Relaxed point defects in AgAu2O15Sc6Ga3 (Cmc21)

Each is one defect in a periodic cell, named by the atoms that it adds and removes. Nearby atoms may have rearranged, and its site needn't be the most stable one. Unless it was free, the lattice is the bulk crystal's, which may come from another functional.

O in place of one Sc atom (Ag6Au12Ga18O91Sc35, charge -3), loosely relaxed in r2SCAN:
162
Lattice="-9.7895 0 0 -4.8947 -8.4784 0 0 0 23.925" pbc="T T T"
Au -11.476 -8.466 0
Au -8.095 -8.459 0.001
Ag -9.8 -5.689 0.002
Au -12.992 -5.637 0.013
Au -6.586 -5.641 0.009
Ag -4.9 -2.85 0.002
Ag -9.797 -0.026 0.016
O -11.487 -8.444 2.012
O -8.082 -8.44 2.012
O -12.983 -5.62 2.026
O -6.587 -5.623 2.023
O -8.069 -2.782 2.003
O -1.712 -2.785 2.001
O -9.788 -5.757 2.067
O -4.893 -2.918 2.069
O -9.787 -0.087 2.085
Sc -9.784 -3.787 2.791
Sc -4.889 -0.962 2.826
Sc -4.889 -6.619 2.87
Sc -11.396 -6.596 3.206
Sc -8.171 -6.596 3.205
Sc -6.501 -3.763 3.2
Sc -3.277 -3.763 3.2
Sc -8.165 -0.942 3.203
Sc -1.613 -0.942 3.203
O -9.786 -7.699 4.008
O -13.126 -7.487 4.005
O -6.446 -7.486 4.005
O -4.891 -4.84 4.009
O -11.31 -4.634 3.978
O -8.262 -4.635 3.977
O -9.786 -2.049 3.977
O -6.416 -1.817 4.006
O -3.367 -1.817 4.005
O -11.395 -6.58 5.652
O -8.182 -6.58 5.654
O -6.535 -3.772 5.672
O -3.253 -3.77 5.672
O -8.177 -0.976 5.662
O -1.611 -0.976 5.661
Ga -11.421 -4.713 5.945
Ga -8.155 -4.714 5.946
Ga -13.047 -7.546 6.001
Ga -9.789 -7.542 5.994
Ga -6.53 -7.546 6.001
Ga -4.893 -4.749 6.003
Ga -9.788 -1.909 5.957
Ga -6.54 -1.894 5.988
Ga -3.248 -1.893 5.988
O -4.894 -6.629 6.098
O -9.788 -3.785 6.189
O -4.894 -0.963 6.217
O -12.653 -7.751 7.782
O -6.909 -7.747 7.786
O -11.531 -4.784 7.847
O -8.041 -4.784 7.847
O -4.891 -4.405 7.811
O -9.783 -7.448 7.896
O -6.644 -1.948 7.894
O -3.135 -1.943 7.895
O -9.785 -1.794 7.869
Sc -4.89 -0.976 8.686
Sc -9.785 -3.81 8.756
Sc -11.466 -6.608 8.979
Sc -8.102 -6.609 8.978
Sc -6.473 -3.831 8.98
Sc -3.305 -3.83 8.976
Sc -8.204 -0.895 9.007
Sc -1.569 -0.896 9.008
O -4.885 -8.067 9.634
O -9.785 -5.599 9.833
O -11.388 -2.923 9.902
O -8.183 -2.928 9.9
O -4.89 -2.747 9.88
O -6.462 -0.054 9.965
O -3.314 -0.059 9.966
O -12.835 -5.543 10.078
O -6.74 -5.539 10.084
O -9.772 -0.869 10.451
Ag -9.8 -5.623 11.924
Au -11.392 -2.869 11.926
Au -8.2 -2.882 11.923
Au -11.347 -8.461 11.974
Ag -4.974 -7.687 12
Au -12.962 -5.541 12.041
Au -6.642 -5.491 12.045
Ag -4.903 -2.795 11.954
Au -3.316 -0.005 11.976
O -11.369 -8.406 14.025
O -8.216 -8.415 14.026
O -11.373 -2.765 13.992
O -8.219 -2.773 13.99
O -9.79 -5.692 14.061
O -6.466 -5.565 14.081
O -3.337 -5.581 14.081
O -4.896 -2.872 14.069
O -9.788 -0.024 14.092
Sc -13.072 -7.517 14.925
Sc -6.513 -7.514 14.911
Sc -11.41 -4.683 14.887
Sc -8.18 -4.682 14.904
Sc -6.524 -1.863 14.87
Sc -3.274 -1.863 14.882
Sc -9.795 -1.831 15.123
Sc -9.793 -7.489 15.183
Sc -4.899 -4.658 15.228
O -4.905 -6.651 16.044
O -11.505 -6.516 16.03
O -8.072 -6.525 16.03
O -9.8 -3.815 16.015
O -6.635 -3.669 16.034
O -3.156 -3.679 16.033
O -4.903 -1.004 16.018
O -8.059 -0.89 16.018
O -1.731 -0.879 16.02
O -9.788 -7.506 17.74
O -4.894 -4.671 17.722
O -9.788 -1.848 17.747
Ga -9.789 -3.734 17.942
Ga -4.894 -0.913 17.945
Ga -11.425 -6.571 17.958
Ga -8.153 -6.57 17.958
Ga -4.893 -6.563 17.967
Ga -6.537 -3.739 17.957
Ga -3.253 -3.738 17.957
Ga -8.154 -0.918 17.951
Ga -1.635 -0.919 17.95
O -13.056 -7.515 18.083
O -6.521 -7.514 18.117
O -11.412 -4.687 18.125
O -8.166 -4.686 18.098
O -6.521 -1.856 18.143
O -3.268 -1.856 18.121
O -11.356 -6.634 19.902
O -8.235 -6.622 19.901
O -4.888 -6.46 19.905
O -6.453 -3.812 19.899
O -3.347 -3.803 19.898
O -9.785 -3.635 19.897
O -8.241 -0.96 19.901
O -1.558 -0.972 19.901
O -4.891 -0.801 19.898
Sc -13.069 -7.521 20.834
Sc -6.517 -7.522 20.802
Sc -11.411 -4.695 20.789
Sc -8.176 -4.693 20.816
Sc -6.516 -1.867 20.778
Sc -3.281 -1.867 20.8
Sc -9.793 -7.504 21.074
Sc -4.898 -4.675 21.085
Sc -9.794 -1.85 21.07
O -4.902 -8.392 21.847
O -9.797 -5.564 21.837
O -4.901 -2.734 21.834
O -12.993 -5.655 21.894
O -6.587 -5.666 21.891
O -8.097 -2.83 21.878
O -1.695 -2.84 21.875
O -6.583 -0.018 21.885
O -3.206 -0.008 21.884
Au -8.082 -2.803 23.918
Au -1.704 -2.804 23.915

O in place of one Sc atom (Ag6Au12Ga18O91Sc35, charge -2, atomic moments summing to 0.9 μB), loosely relaxed in r2SCAN:
162
Lattice="-9.7895 0 0 -4.8947 -8.4784 0 0 0 23.925" pbc="T T T"
Au -11.474 -8.461 -0.001
Au -8.104 -8.459 0.001
Ag -9.797 -5.686 0.005
Au -12.998 -5.635 0.014
Au -6.577 -5.639 0.012
Ag -4.899 -2.843 -0.001
Ag -0.009 -0.017 0.016
O -11.479 -8.448 2.012
O -8.082 -8.445 2.014
O -12.985 -5.629 2.03
O -6.577 -5.631 2.029
O -8.069 -2.789 2.005
O -1.701 -2.792 2.003
O -9.783 -5.756 2.07
O -4.887 -2.917 2.067
O -9.782 -0.081 2.086
Sc -9.779 -3.79 2.803
Sc -4.884 -0.965 2.829
Sc -4.885 -6.622 2.892
Sc -11.394 -6.601 3.19
Sc -8.167 -6.601 3.191
Sc -6.497 -3.768 3.18
Sc -3.272 -3.767 3.181
Sc -8.16 -0.946 3.184
Sc -1.608 -0.946 3.184
O -9.783 -7.696 4.01
O -13.112 -7.498 4.01
O -6.452 -7.498 4.011
O -4.887 -4.83 4.012
O -11.311 -4.644 3.985
O -8.251 -4.643 3.983
O -9.781 -2.041 3.984
O -6.417 -1.824 4.003
O -3.355 -1.824 4.002
O -11.397 -6.588 5.701
O -8.175 -6.586 5.698
O -6.53 -3.774 5.712
O -3.249 -3.774 5.71
O -8.166 -0.977 5.706
O -1.609 -0.978 5.705
Ga -11.415 -4.714 5.945
Ga -8.154 -4.713 5.944
Ga -13.051 -7.547 6.002
Ga -9.785 -7.549 5.988
Ga -6.521 -7.548 6.001
Ga -4.889 -4.751 5.999
Ga -9.783 -1.903 5.96
Ga -6.528 -1.898 5.971
Ga -3.246 -1.898 5.973
O -4.89 -6.628 6.099
O -9.784 -3.775 6.197
O -4.887 -0.969 6.213
O -12.708 -7.746 7.817
O -6.858 -7.74 7.814
O -4.885 -4.434 7.826
O -9.781 -7.467 7.907
O -11.515 -4.784 7.861
O -8.044 -4.781 7.861
O -6.625 -1.946 7.902
O -3.135 -1.946 7.904
O -9.773 -1.773 7.904
Sc -9.781 -3.816 8.749
Sc -4.875 -0.981 8.698
Sc -11.458 -6.606 8.977
Sc -8.103 -6.607 8.968
Sc -6.459 -3.844 8.969
Sc -3.303 -3.849 8.973
Sc -8.132 -0.923 8.975
Sc -1.61 -0.916 8.976
O -4.889 -8.065 9.767
O -9.779 -5.602 9.841
O -11.378 -2.923 9.902
O -8.174 -2.918 9.901
O -4.882 -2.758 9.884
O -6.452 -0.062 9.963
O -3.301 -0.059 9.967
O -12.842 -5.563 10.075
O -6.734 -5.543 10.087
O -9.765 -0.863 10.487
Ag -9.802 -5.642 11.929
Au -11.39 -2.886 11.92
Au -8.184 -2.903 11.92
Au -11.346 -8.473 11.972
Ag -5.116 -7.698 11.962
Au -12.968 -5.569 12.036
Au -6.628 -5.481 12.047
Ag -4.893 -2.805 11.953
Au -3.312 -0.01 11.977
O -4.911 -8.465 14.023
O -11.376 -8.402 14.014
O -8.217 -8.408 14.02
O -11.382 -2.766 13.974
O -8.217 -2.779 13.975
O -9.792 -5.681 14.056
O -6.476 -5.556 14.076
O -3.342 -5.58 14.07
O -4.898 -2.864 14.06
Sc -13.076 -7.507 14.929
Sc -6.524 -7.505 14.937
Sc -11.416 -4.68 14.902
Sc -8.186 -4.675 14.934
Sc -6.526 -1.857 14.88
Sc -3.28 -1.857 14.896
Sc -9.801 -1.825 15.096
Sc -9.799 -7.484 15.185
Sc -4.901 -4.65 15.234
O -4.909 -6.645 16.031
O -11.507 -6.515 16.019
O -8.082 -6.522 16.025
O -9.808 -3.788 16.002
O -6.631 -3.661 16.027
O -3.163 -3.675 16.023
O -4.908 -0.993 16.008
O -8.087 -0.886 15.992
O -1.716 -0.879 16.002
O -9.793 -7.501 17.736
O -4.897 -4.668 17.712
O -9.792 -1.843 17.754
Ga -9.794 -3.726 17.945
Ga -8.161 -0.914 17.944
Ga -4.897 -0.908 17.946
Ga -1.636 -0.915 17.949
O -13.059 -7.512 18.05
Ga -11.429 -6.568 17.959
Ga -8.158 -6.564 17.964
Ga -4.897 -6.561 17.966
Ga -6.539 -3.734 17.959
Ga -3.256 -3.734 17.958
O -6.525 -7.511 18.085
O -11.414 -4.683 18.096
O -8.171 -4.68 18.062
O -3.269 -1.851 18.088
O -6.527 -1.849 18.112
O -11.366 -6.628 19.897
O -8.232 -6.613 19.898
O -4.891 -6.464 19.897
O -6.462 -3.808 19.892
O -3.345 -3.797 19.892
O -9.786 -3.642 19.894
O -8.238 -0.952 19.893
O -1.568 -0.965 19.896
O -4.892 -0.806 19.891
Sc -13.071 -7.52 20.842
Sc -6.521 -7.52 20.811
Sc -11.414 -4.693 20.798
Sc -8.178 -4.69 20.832
Sc -6.52 -1.864 20.781
Sc -3.283 -1.864 20.809
Sc -9.797 -7.503 21.062
Sc -4.901 -4.673 21.072
Sc -9.796 -1.846 21.055
O -4.906 -8.393 21.847
O -9.8 -5.567 21.839
O -4.905 -2.736 21.831
O -13 -5.651 21.894
O -6.585 -5.663 21.892
O -8.102 -2.824 21.877
O -1.693 -2.836 21.874
O -6.582 -0.015 21.883
O -3.214 -0.004 21.883
Au -8.089 -2.797 23.918
Au -1.694 -2.803 23.915

O in place of one Ga atom (Ag6Au12Ga17O91Sc36, charge -1), loosely relaxed in r2SCAN:
162
Lattice="-9.7895 0 0 -4.8947 -8.4784 0 0 0 23.925" pbc="T T T"
Ag -4.876 -8.34 0.006
Ag -9.711 -5.585 0.02
Au -1.671 -2.894 0.024
Ag -4.827 -2.736 0.012
Au -3.29 -0.009 0.012
Au -13.082 -5.714 0.087
Au -6.553 -5.728 0.05
O -8.26 -8.462 2.031
O -11.415 -2.932 2.047
O -8.246 -2.925 1.962
O -6.505 -0.066 1.983
O -14.637 -8.4 2.08
O -6.523 -5.767 2.084
O -3.357 -5.735 2.134
O -9.732 -5.631 2.103
O -4.842 -2.781 2.09
Sc -11.361 -6.588 2.844
Sc -8.184 -1.052 2.807
Sc -1.644 -0.942 2.823
Sc -6.498 -3.804 2.858
Sc -8.18 -6.614 3.216
Sc -9.805 -3.808 3.23
Sc -3.283 -3.78 3.182
Sc -4.905 -0.975 3.203
Sc -4.961 -6.621 3.382
O -6.608 -7.729 4.013
O -9.922 -7.507 4.03
O -11.444 -4.847 4.038
O -8.057 -4.657 4.033
O -4.989 -4.601 4.011
O -6.631 -1.961 3.998
O -9.82 -1.809 3.99
O -3.151 -1.842 4.025
O -12.961 -7.788 4.066
O -12.612 -8.027 5.445
O -5.032 -6.527 5.605
O -4.891 -0.952 5.75
O -8.165 -6.594 5.767
O -3.277 -3.76 5.79
O -9.786 -3.719 5.753
Ga -6.507 -1.887 5.949
Ga -9.836 -1.832 5.927
Ga -9.804 -7.527 6.001
Ga -6.517 -7.502 6.002
Ga -4.889 -4.752 6.009
Ga -11.422 -4.677 6.013
Ga -8.162 -4.706 5.984
Ga -3.269 -1.885 5.995
O -8.154 -0.88 5.96
O -6.523 -3.755 6.202
O -1.655 -0.919 6.216
O -11.177 -6.416 6.415
O -9.616 -7.664 7.938
O -6.523 -7.406 7.926
O -4.798 -4.754 7.928
O -8.24 -4.749 7.903
O -9.685 -1.928 7.866
O -3.342 -1.918 7.921
O -6.502 -1.773 7.891
O -11.449 -4.459 7.951
O -13.1 -7.518 8.088
Sc -11.399 -6.558 8.591
Sc -6.506 -3.744 8.732
Sc -1.602 -0.91 8.72
Sc -8.147 -0.851 8.939
Sc -8.162 -6.583 9.037
Sc -4.828 -6.611 9.011
Sc -9.782 -3.752 9.023
Sc -4.883 -0.942 9.042
Sc -3.263 -3.735 9.058
O -11.374 -8.419 9.941
O -9.84 -5.662 9.856
O -6.528 -5.565 9.943
O -4.968 -2.853 9.894
O -8.092 -2.828 9.92
O -0.08 -0.054 9.884
O -12.978 -5.614 9.968
O -1.61 -2.71 9.957
O -3.177 -0.03 9.96
Ag -9.874 -5.727 11.943
Au -8.154 -2.814 11.947
Au -11.378 -8.425 11.958
Au -13.034 -5.627 11.98
Au -6.505 -5.592 11.965
Ag -4.974 -2.906 11.973
Au -1.593 -2.754 11.979
Ag -0.056 -0.084 11.962
Au -3.242 -0.002 11.981
O -11.371 -8.45 14.006
O -8.22 -8.449 14.019
O -6.47 -5.625 14.01
O -3.326 -5.622 14.023
O -11.368 -2.8 14.019
O -8.221 -2.793 13.996
O -9.806 -5.723 14.053
O -4.906 -2.9 14.068
O -9.799 -0.072 14.063
Sc -13.072 -7.546 14.901
Sc -6.522 -7.546 14.915
Sc -11.419 -4.722 14.927
Sc -8.179 -4.72 14.884
Sc -6.527 -1.895 14.902
Sc -3.283 -1.898 14.908
Sc -9.8 -7.524 15.191
Sc -4.903 -4.701 15.206
Sc -9.797 -1.875 15.196
O -4.899 -6.687 16.023
O -11.522 -6.566 16.019
O -8.072 -6.545 16.017
O -9.781 -3.858 16.015
O -6.637 -3.728 16.02
O -3.18 -3.721 16.021
O -4.905 -1.032 16.018
O -8.067 -0.902 16.02
O -1.734 -0.904 16.021
O -9.792 -7.53 17.726
O -4.897 -4.706 17.715
O -9.794 -1.881 17.722
Ga -11.429 -6.595 17.962
Ga -8.155 -6.597 17.956
Ga -4.898 -6.592 17.963
Ga -9.797 -3.769 17.958
Ga -6.535 -3.774 17.955
Ga -3.261 -3.775 17.968
Ga -8.158 -0.943 17.954
Ga -4.896 -0.942 17.952
Ga -1.641 -0.945 17.961
O -13.06 -7.537 18.11
O -6.523 -7.54 18.097
O -11.42 -4.715 18.06
O -8.169 -4.714 18.125
O -6.524 -1.89 18.118
O -3.27 -1.893 18.108
O -8.233 -6.659 19.901
O -11.357 -6.631 19.908
O -4.905 -6.479 19.91
O -6.444 -3.839 19.899
O -3.334 -3.841 19.913
O -9.82 -3.67 19.903
O -8.248 -0.995 19.893
O -1.565 -0.995 19.904
O -4.893 -0.831 19.893
Sc -13.077 -7.543 20.8
Sc -6.523 -7.545 20.822
Sc -8.18 -4.724 20.779
Sc -6.518 -1.897 20.767
Sc -3.285 -1.896 20.802
Sc -11.421 -4.723 20.861
Sc -9.796 -7.527 21.065
Sc -4.906 -4.703 21.1
Sc -9.802 -1.873 21.063
O -4.899 -8.417 21.846
O -4.904 -2.756 21.844
O -6.598 -5.685 21.924
O -9.781 -5.594 21.854
O -8.103 -2.863 21.854
O -1.7 -2.853 21.913
O -6.593 -0.042 21.865
O -3.217 -0.037 21.9
O -13.012 -5.694 21.955
Au -8.173 -2.889 23.871
Au -6.547 -0.048 23.89

O in place of one Ga atom (Ag6Au12Ga17O91Sc36, charge -3), loosely relaxed in r2SCAN:
162
Lattice="-9.7895 0 0 -4.8947 -8.4784 0 0 0 23.925" pbc="T T T"
Ag -4.893 -8.375 0.027
Au -6.527 -5.673 0.02
Au -8.128 -2.884 0.023
Ag -4.962 -2.755 0.026
O -13.016 -5.766 1.954
O -6.496 -5.688 2.028
O -9.854 -5.632 1.992
O -8.15 -2.902 2.038
O -11.348 -2.81 1.963
O -6.449 -0.056 2.003
O -3.318 -0.113 1.982
O -4.909 -8.455 2.096
O -4.971 -2.748 2.092
Sc -8.193 -6.625 2.828
Sc -3.306 -3.802 2.868
Sc -8.155 -0.961 2.918
Sc -11.41 -6.61 3.028
Sc -1.622 -0.939 3.036
Sc -9.804 -3.806 3.125
Sc -4.891 -0.995 3.232
Sc -6.465 -3.857 3.262
Sc -4.877 -6.637 3.367
O -4.747 -4.708 3.817
O -12.906 -7.661 4.007
O -6.719 -7.571 3.998
O -9.757 -7.476 4.001
O -8.26 -4.885 3.956
O -11.507 -4.714 3.99
O -3.192 -1.977 4.017
O -9.757 -1.845 4.024
O -6.631 -1.907 4.106
O -6.558 -4.335 5.511
O -4.889 -6.775 5.593
O -4.841 -0.887 5.745
O -9.811 -3.773 5.786
Ga -8.268 -4.808 5.942
Ga -13.08 -7.485 6.014
Ga -9.801 -7.528 5.981
Ga -6.494 -7.513 5.975
O -11.417 -6.584 5.967
Ga -11.473 -4.693 5.957
Ga -9.795 -1.884 5.972
Ga -3.251 -1.913 5.982
Ga -6.503 -1.708 6.027
O -1.625 -0.933 6.024
O -8.181 -6.66 6.213
O -8.181 -0.907 6.191
O -3.121 -3.68 6.354
O -6.076 -3.418 6.501
O -6.413 -7.5 7.947
O -8.168 -4.61 7.87
O -9.8 -1.959 7.935
O -9.83 -7.596 7.961
O -13.054 -7.436 7.975
O -11.255 -4.752 7.959
O -6.429 -1.659 8.01
O -3.316 -1.698 7.962
O -4.843 -4.86 8.138
Sc -3.253 -3.756 8.596
Sc -8.13 -6.556 8.741
Sc -6.401 -3.732 8.7
Sc -8.158 -0.9 8.827
Sc -1.602 -0.914 8.876
Sc -11.372 -6.558 8.959
Sc -9.749 -3.773 9.047
Sc -4.864 -6.553 9.105
Sc -4.86 -0.914 9.137
O -9.691 -5.679 9.91
O -8.074 -2.784 9.931
O -4.841 -2.832 9.867
O -1.652 -2.808 9.926
O -9.763 -0.064 9.924
O -11.463 -8.424 10.033
O -8.07 -8.373 9.977
O -12.931 -5.61 10.014
O -6.618 -5.618 9.953
Ag -4.885 -2.944 11.932
Au -8.135 -2.796 11.945
Au -1.628 -2.81 11.94
Au -11.417 -8.438 12.028
Au -8.135 -8.412 11.985
Ag -9.732 -5.725 11.972
Au -13.018 -5.609 12.004
Au -6.547 -5.609 11.958
Ag -9.786 -0.113 11.981
O -8.214 -8.443 14.031
O -6.457 -5.627 14.018
O -3.326 -5.623 14.049
O -11.355 -2.799 14.002
O -8.21 -2.796 14.009
O -11.35 -8.447 14.065
O -9.789 -5.735 14.074
O -4.898 -2.909 14.055
O -9.79 -0.074 14.078
Sc -13.064 -7.549 14.91
Sc -6.515 -7.546 14.912
Sc -11.408 -4.72 14.886
Sc -8.162 -4.722 14.882
Sc -6.514 -1.902 14.906
Sc -3.272 -1.898 14.872
Sc -9.784 -7.529 15.218
Sc -4.896 -4.702 15.201
Sc -9.789 -1.878 15.191
O -4.89 -6.69 16.023
O -11.517 -6.544 16.028
O -8.058 -6.543 16.019
O -9.788 -3.865 16.013
O -6.628 -3.733 16.017
O -3.156 -3.719 16.017
O -4.878 -1.048 16.018
O -8.064 -0.904 16.021
O -1.732 -0.917 16.014
O -9.782 -7.538 17.702
O -4.894 -4.707 17.696
O -9.787 -1.88 17.704
Ga -11.423 -6.601 17.949
Ga -9.784 -3.766 17.944
Ga -3.258 -3.77 17.943
Ga -8.147 -6.599 17.957
Ga -4.896 -6.595 17.957
Ga -6.529 -3.771 17.957
Ga -8.151 -0.95 17.96
Ga -4.893 -0.947 17.953
Ga -1.633 -0.945 17.953
O -13.058 -7.545 18.101
O -6.519 -7.544 18.061
O -11.412 -4.714 18.116
O -8.159 -4.718 18.097
O -6.52 -1.891 18.064
O -3.262 -1.887 18.114
O -11.338 -6.671 19.874
O -8.221 -6.664 19.888
O -4.91 -6.491 19.887
O -6.445 -3.821 19.891
O -3.358 -3.833 19.874
O -9.777 -3.649 19.878
O -8.228 -1.015 19.892
O -1.543 -0.99 19.889
O -4.911 -0.841 19.887
Sc -13.068 -7.552 20.787
Sc -6.513 -7.55 20.835
Sc -11.411 -4.722 20.75
Sc -8.167 -4.721 20.795
Sc -6.517 -1.901 20.839
Sc -3.278 -1.901 20.775
Sc -9.792 -7.535 21.069
Sc -4.894 -4.705 21.085
Sc -9.789 -1.881 21.084
O -4.884 -8.417 21.841
O -12.984 -5.692 21.839
O -9.795 -5.587 21.792
O -1.699 -2.876 21.841
O -4.885 -2.767 21.839
O -6.587 -5.685 21.886
O -8.102 -2.874 21.891
O -3.211 -0.05 21.861
O -6.59 -0.033 21.873
Au -13.019 -5.725 23.885
Ag -9.828 -5.569 23.872
Au -11.411 -2.83 23.882
Au -3.274 -0.08 23.902
Au -6.52 -0.043 23.919

O in place of one Ga atom (Ag6Au12Ga17O91Sc36, charge -2, atomic moments summing to 0.9 μB), loosely relaxed in r2SCAN:
162
Lattice="-9.7895 0 0 -4.8947 -8.4784 0 0 0 23.925" pbc="T T T"
Ag -4.87 -8.331 0.008
Au -6.558 -5.702 0.037
Au -3.299 -5.674 0.047
Ag -9.678 -5.546 0.01
Au -1.658 -2.871 0.028
Ag -4.829 -2.718 0.012
Au -3.285 -0.001 0.015
O -8.243 -8.447 2.028
O -11.393 -2.899 2.046
O -8.237 -2.847 1.966
O -6.481 -0.051 1.963
O -4.849 -8.375 2.079
O -6.525 -5.717 2.063
O -3.349 -5.659 2.069
O -9.693 -5.571 2.083
O -4.844 -2.744 2.085
Sc -11.345 -6.537 2.773
Sc -6.501 -3.755 2.869
Sc -8.174 -0.985 2.878
Sc -1.627 -0.92 2.855
Sc -8.172 -6.583 3.216
Sc -3.277 -3.751 3.175
Sc -4.898 -0.949 3.226
Sc -9.791 -3.771 3.259
Sc -4.968 -6.568 3.362
O -12.91 -7.553 3.932
O -6.605 -7.691 3.996
O -9.909 -7.468 3.999
O -11.45 -4.833 4.014
O -8.045 -4.635 4.035
O -4.981 -4.567 3.996
O -6.641 -1.927 3.999
O -9.791 -1.775 4.008
O -3.147 -1.833 4.024
O -12.52 -7.861 5.236
O -5.05 -6.509 5.577
O -9.813 -3.769 5.729
O -4.896 -0.96 5.718
O -8.16 -6.595 5.777
O -3.277 -3.76 5.808
Ga -9.8 -7.545 5.984
Ga -6.503 -7.517 6.007
Ga -11.436 -4.699 6.018
Ga -8.161 -4.701 6.001
Ga -4.894 -4.75 6.017
Ga -9.822 -1.89 5.973
Ga -6.549 -1.883 5.958
Ga -3.272 -1.88 6.021
O -6.513 -3.775 6.193
O -1.648 -0.93 6.168
O -11.163 -6.435 6.418
O -8.194 -1.247 6.376
O -9.619 -7.702 7.939
O -6.528 -7.437 7.932
O -4.809 -4.783 7.942
O -8.255 -4.748 7.92
O -3.345 -1.927 7.946
O -6.353 -1.847 7.945
O -13.121 -7.491 8.035
O -11.458 -4.512 7.97
O -9.907 -2.044 7.97
Sc -11.411 -6.601 8.599
Sc -8.176 -0.928 8.617
Sc -6.501 -3.763 8.756
Sc -1.629 -0.938 8.796
Sc -4.828 -6.656 9.029
Sc -8.174 -6.598 9.005
Sc -3.279 -3.772 9.041
Sc -9.817 -3.777 9.089
Sc -4.902 -0.967 9.105
O -11.447 -8.453 9.901
O -9.849 -5.718 9.876
O -4.946 -2.899 9.946
O -8.098 -2.82 9.894
O -9.829 -0.094 9.854
O -12.988 -5.647 9.987
O -6.543 -5.6 9.959
O -1.678 -2.771 10.028
O -3.188 -0.016 10.002
Au -11.421 -8.447 11.916
Au -8.149 -2.799 11.917
Ag -9.792 -0.121 11.931
Au -8.143 -8.475 12.009
Ag -9.888 -5.769 11.952
Au -13.039 -5.649 11.992
Au -6.509 -5.608 11.974
Ag -4.958 -2.931 12.004
Au -1.628 -2.782 12.028
O -11.369 -8.452 13.988
O -8.224 -8.45 14.045
O -6.462 -5.626 14.024
O -3.327 -5.614 14.039
O -8.22 -2.792 13.984
O -9.813 -5.726 14.064
O -4.902 -2.905 14.09
O -11.367 -2.802 14.062
O -9.801 -0.076 14.053
Sc -13.069 -7.549 14.871
Sc -6.52 -7.547 14.91
Sc -11.419 -4.724 14.943
Sc -8.178 -4.718 14.866
Sc -6.53 -1.892 14.883
Sc -3.283 -1.897 14.922
Sc -9.802 -7.527 15.191
Sc -4.904 -4.703 15.218
Sc -9.793 -1.874 15.193
O -4.892 -6.698 16.025
O -11.53 -6.578 16.021
O -8.072 -6.539 16.019
O -9.767 -3.86 16.018
O -6.647 -3.726 16.021
O -3.182 -3.72 16.032
O -4.913 -1.033 16.023
O -8.062 -0.896 16.015
O -1.729 -0.899 16.027
O -9.791 -7.529 17.722
O -4.899 -4.707 17.71
O -9.792 -1.881 17.716
Ga -6.536 -3.771 17.95
Ga -8.157 -0.944 17.946
Ga -11.428 -6.595 17.96
Ga -8.154 -6.597 17.953
Ga -4.898 -6.594 17.958
O -11.419 -4.715 18.045
Ga -9.795 -3.768 17.956
Ga -3.261 -3.773 17.971
Ga -4.896 -0.94 17.952
Ga -1.638 -0.944 17.963
O -13.059 -7.539 18.131
O -6.524 -7.54 18.095
O -8.167 -4.714 18.142
O -6.524 -1.888 18.118
O -3.269 -1.889 18.107
O -8.233 -6.664 19.897
O -11.345 -6.623 19.901
O -4.91 -6.475 19.901
O -6.436 -3.833 19.892
O -3.329 -3.837 19.908
O -9.823 -3.663 19.898
O -8.25 -1.003 19.886
O -1.559 -0.993 19.903
O -4.89 -0.828 19.892
Sc -13.074 -7.542 20.772
Sc -6.521 -7.542 20.825
Sc -8.176 -4.721 20.76
Sc -6.518 -1.894 20.768
Sc -3.28 -1.891 20.802
Sc -11.416 -4.719 20.864
Sc -9.793 -7.525 21.071
Sc -4.905 -4.701 21.096
Sc -9.797 -1.871 21.073
O -4.89 -8.409 21.839
O -9.773 -5.587 21.844
O -4.9 -2.754 21.837
O -6.597 -0.037 21.849
O -13.009 -5.696 21.918
O -6.598 -5.681 21.908
O -8.099 -2.866 21.851
O -1.698 -2.849 21.91
O -3.213 -0.035 21.896
Au -8.172 -2.857 23.878
Au -6.537 -0.043 23.878
